Relaxed structures from a DFT study of aniline adsorbed on a free sheet of graphene

They can include metastable forms and reference structures, such as a clean host or a free molecule. Learned potentials proposed many of the starting structures, and made any amorphous part.

A slab (C56H7N), relaxed in r2SCAN+rVV10 with the first atom held:
64
Lattice="12.2736 0 0 -6.1368 10.6293 0 0 0 21" pbc="T T F"
C 0 0 5.001
C 2.455 0 5.029
C 4.91 0 5.033
C 7.365 0.001 5.012
C 9.819 0.001 4.989
C -0.001 1.417 4.996
C 2.455 1.417 5.028
C 4.91 1.417 5.032
C 7.366 1.418 5.004
C 9.819 1.418 4.98
C -1.228 2.126 4.983
C 1.227 2.125 5.016
C 3.682 2.126 5.035
C 6.138 2.126 5.022
C 8.593 2.126 4.988
C -1.227 3.542 4.995
C 1.227 3.543 5.024
C 3.683 3.543 5.036
C 6.138 3.543 5.026
C 8.593 3.542 4.998
C -2.454 4.251 5
C -0.001 4.251 5.016
C 2.455 4.251 5.035
C 4.91 4.251 5.036
C 7.366 4.251 5.018
C -2.454 5.668 5.019
C 0 5.668 5.027
C 2.455 5.668 5.035
C 4.91 5.668 5.035
C 7.365 5.668 5.027
C -3.681 6.377 5.027
C -1.227 6.377 5.028
C 1.228 6.377 5.034
C 3.682 6.377 5.034
C 6.137 6.377 5.032
C -3.681 7.794 5.032
C -1.227 7.795 5.035
C 1.228 7.795 5.031
C 3.682 7.794 5.023
C 6.137 7.795 5.027
C -4.909 8.503 5.028
C -2.454 8.504 5.035
C 0 8.504 5.033
C 2.455 8.504 5.02
C 4.91 8.504 5.017
C -4.909 9.921 5.02
C -2.454 9.921 5.035
C 0.001 9.921 5.028
C 2.456 9.922 5.005
C 4.909 9.921 5
H 4.48 8.866 7.943
H 2.808 8.876 7.966
C 9.797 0.064 8.297
H 7.654 0.25 8.325
H 11.943 0.222 8.285
C 8.598 0.786 8.328
C 11.006 0.77 8.306
C 11.009 2.156 8.335
H -0.317 2.684 8.332
N 3.652 9.307 8.31
C 8.613 2.172 8.357
H 7.672 2.712 8.372
C 9.816 2.871 8.358
H 9.823 3.954 8.376

A slab (C56H7N), relaxed in r2SCAN+rVV10 with the first atom held:
64
Lattice="12.2736 0 0 -6.1368 10.6293 0 0 0 21" pbc="T T F"
C 0 0 5.001
C 2.455 0 5.028
C 4.911 0 5.031
C 7.366 0 5.006
C 9.819 0.001 4.988
C 0 1.417 4.997
C 2.456 1.417 5.026
C 4.911 1.417 5.03
C 7.366 1.417 5.002
C 9.819 1.417 4.982
C -1.228 2.125 4.987
C 1.228 2.126 5.014
C 3.684 2.126 5.033
C 6.139 2.125 5.021
C 8.593 2.125 4.99
C -1.227 3.542 5.001
C 1.229 3.543 5.019
C 3.684 3.543 5.035
C 6.138 3.543 5.029
C 8.593 3.542 5.004
C -2.454 4.25 5.009
C 0 4.251 5.016
C 2.456 4.252 5.032
C 4.911 4.252 5.037
C 7.366 4.251 5.023
C -2.454 5.668 5.027
C 0.001 5.669 5.029
C 2.456 5.669 5.035
C 4.911 5.669 5.038
C 7.365 5.668 5.033
C -3.681 6.377 5.033
C -1.227 6.378 5.032
C 1.229 6.378 5.034
C 3.683 6.378 5.036
C 6.138 6.378 5.036
C -3.681 7.795 5.036
C -1.226 7.795 5.036
C 1.229 7.795 5.031
C 3.683 7.795 5.027
C 6.138 7.795 5.03
C -4.909 8.503 5.03
C -2.454 8.503 5.036
C 0.001 8.504 5.031
C 2.456 8.505 5.02
C 4.91 8.504 5.019
C -4.909 9.921 5.02
C -2.454 9.92 5.034
C 0.002 9.921 5.024
C 2.456 9.921 5.001
C 4.909 9.921 4.999
H 0.73 2.333 7.93
H -0.097 3.786 7.928
C 9.777 0.079 8.344
H 11.921 0.211 8.296
C 10.984 0.76 8.309
C 8.591 2.161 8.338
C 11.008 2.159 8.283
H 7.659 2.717 8.344
N -0.06 2.846 8.289
C 9.792 2.852 8.302
H 9.797 3.938 8.284
H 7.629 0.234 8.381
C 8.569 0.77 8.357
H 3.644 9.624 8.355

A slab (C56H7N), relaxed in r2SCAN+rVV10 with the first atom held:
64
Lattice="12.2736 0 0 -6.1368 10.6293 0 0 0 21" pbc="T T F"
C 0 0 5.001
C 2.454 0.001 5.018
C 4.909 0.001 5.05
C 9.82 0.001 5.026
C 0 1.417 5.008
C 2.454 1.417 5.023
C 9.82 1.417 5.031
C -1.226 2.126 5.022
C 1.227 2.126 5.017
C 3.682 2.126 5.041
C 8.593 2.126 5.048
C -1.227 3.543 5.036
C 1.228 3.543 5.031
C 3.683 3.544 5.048
C -2.454 4.253 5.048
C 0 4.253 5.036
C 2.455 4.253 5.044
C 0 5.67 5.048
C 4.91 5.67 5.05
C 7.364 5.67 5.05
C -3.682 6.379 5.048
C 3.683 6.379 5.049
C 6.137 6.379 5.043
C -3.683 7.797 5.038
C 3.683 7.796 5.042
C 6.137 7.797 5.026
C -4.91 8.505 5.02
C -2.455 8.505 5.044
C 2.456 8.505 5.049
C 4.91 8.505 5.023
C -4.91 9.921 5.006
C -2.455 9.922 5.038
C 2.456 9.922 5.045
C 4.91 9.921 5.011
C 7.365 0.001 5.054
C 4.91 1.418 5.05
C 7.365 1.418 5.054
C 6.137 2.127 5.056
C 6.137 3.544 5.056
C 8.592 3.544 5.052
C 4.91 4.253 5.053
C 7.364 4.253 5.055
C -2.454 5.671 5.051
C 2.455 5.671 5.051
C -1.227 6.379 5.052
C 1.228 6.379 5.052
C -1.227 7.796 5.053
C 1.228 7.796 5.055
C 0 8.505 5.056
C 0 9.922 5.056
H -0.789 3.294 7.965
H 0.884 3.291 7.975
C 1.246 0.753 8.33
C 11.111 0.757 8.326
H 2.187 1.293 8.321
H 10.171 1.3 8.314
C 0.043 1.469 8.309
N 0.045 2.855 8.324
H 6.173 8.208 8.381
C 6.175 9.291 8.366
H -3.956 9.461 8.363
H 4.033 9.468 8.358
C -4.9 9.996 8.357
C 4.978 10 8.353

A slab (C56H7N), relaxed in r2SCAN+rVV10 with the first atom held:
64
Lattice="12.2736 0 0 -6.1368 10.6293 0 0 0 21" pbc="T T F"
C 0 0 5.001
C 2.454 0 5.019
C 4.909 0.001 5.034
C 7.365 0.001 5.028
C 9.819 0 5.011
C 0 1.417 5.021
C 2.455 1.418 5.029
C 4.91 1.418 5.036
C 7.364 1.418 5.032
C 9.819 1.417 5.024
C -1.227 2.127 5.027
C 1.228 2.127 5.029
C 3.682 2.127 5.035
C 6.137 2.127 5.034
C 8.592 2.127 5.03
C -1.227 3.544 5.033
C 1.228 3.544 5.034
C 3.683 3.544 5.03
C 6.137 3.545 5.024
C 8.592 3.544 5.026
C -2.455 4.253 5.028
C 0 4.253 5.035
C 2.455 4.253 5.03
C 4.91 4.254 5.018
C 7.364 4.254 5.016
C -2.455 5.67 5.02
C 0 5.67 5.034
C 2.456 5.67 5.022
C 4.911 5.671 4.996
C 7.364 5.671 4.995
C -3.683 6.379 5
C -1.227 6.379 5.028
C 1.228 6.379 5.029
C 3.683 6.38 5.003
C 6.137 6.379 4.982
C -3.683 7.796 4.997
C -1.227 7.796 5.027
C 1.229 7.796 5.025
C 3.683 7.796 4.996
C 6.137 7.796 4.976
C -4.91 8.504 4.983
C -2.455 8.504 5.017
C 0 8.505 5.03
C 2.456 8.505 5.011
C 4.91 8.504 4.984
C -4.91 9.92 4.998
C -2.455 9.921 5.025
C 0 9.922 5.032
C 2.455 9.921 5.014
C 4.91 9.921 4.996
N 3.706 9.102 8.2
H 6.054 5.2 8.306
C 6.08 6.285 8.314
H 8.231 6.394 8.329
H 3.939 6.461 8.274
C 4.887 6.991 8.297
C 7.302 6.95 8.326
C 7.31 8.341 8.324
C 4.893 8.39 8.293
H -4.021 8.877 8.325
C 6.123 9.058 8.308
H 6.141 10.143 8.292
H 2.877 8.62 8.505
H 3.74 10.059 8.511
